Relaxed point defects in CaAg9Al2 (I41/amd)

Each is one defect in a periodic cell, named by the atoms that it adds and removes. Nearby atoms may have rearranged, and its site needn't be the most stable one. Unless it was free, the lattice is the bulk crystal's, which may come from another functional.

One Ca vacancy (Ag54Al12Ca5), relaxed in r2SCAN:
71
Lattice="0 11.1933 0 5.5967 -5.5967 10.7422 22.3867 0 21.4845" pbc="T T T"
Ag 1.361 0.558 1.315
Ag 1.361 5.039 1.315
Ag 2.242 7.032 3.093
Ag 2.242 9.758 3.093
Ag 2.264 1.437 4.063
Ag 2.264 4.159 4.063
Ag 4.235 -0.549 4.891
Ag 4.235 6.145 4.891
Ag 5.597 8.395 6.266
Al 5.597 0.006 7.167
Al 5.597 5.591 7.167
Ag 7.846 7.034 7.641
Ag 7.846 9.756 7.641
Ag 5.597 2.798 8.033
Al 8.42 2.798 8.941
Ag 6.96 0.556 9.44
Ag 6.96 5.041 9.44
Ca 5.597 -2.798 9.859
Ag 8.931 -1.437 10.265
Ag 8.931 7.033 10.265
Ag 8.953 1.438 11.218
Ag 8.953 4.159 11.218
Ag 11.193 8.395 11.637
Al 8.397 -2.798 12.536
Ag 9.832 -0.536 13.01
Ag 12.555 -0.536 13.01
Ag 9.832 6.133 13.01
Ag 12.555 6.133 13.01
Ca 11.193 2.798 13.415
Ag 14.526 7.034 14.805
Ag 14.526 9.756 14.805
Ca 11.193 -2.798 15.222
Ag 12.555 0.549 15.634
Ag 12.555 5.048 15.634
Al 13.998 2.798 16.108
Ag 15.427 0.545 16.594
Ag 15.427 5.051 16.594
Ca 16.79 8.395 17.009
Ag 13.446 -4.161 17.424
Ag 13.446 -1.436 17.424
Ca 16.79 2.798 18.795
Ag 15.429 -0.534 19.212
Ag 18.151 -0.534 19.212
Ag 15.429 6.131 19.212
Ag 18.151 6.131 19.212
Al 19.564 8.395 19.683
Ag 21.024 6.153 20.182
Ag 21.024 10.637 20.182
Ag 16.79 -2.798 20.568
Ag 19.052 1.437 21.007
Ag 19.052 4.16 21.007
Al 16.79 0.002 21.481
Al 16.79 5.595 21.481
Ag 19.03 -1.438 21.96
Ag 19.03 7.034 21.96
Ag 21.026 0.558 22.799
Ag 21.026 5.039 22.799
Al 19.586 2.798 23.279
Ag 22.387 2.798 24.192
Ag 20.144 -4.161 24.578
Ag 20.144 -1.435 24.578
Al 22.387 0.025 25.076
Al 22.387 5.572 25.076
Ag 22.387 -2.798 25.984
Al 25.179 -2.798 26.85
Ag 23.75 -0.545 27.336
Ag 23.75 6.142 27.336
Ag 25.73 1.436 28.166
Ag 25.73 4.161 28.166
Ag 25.734 -4.16 29.126
Ag 25.734 -1.437 29.126
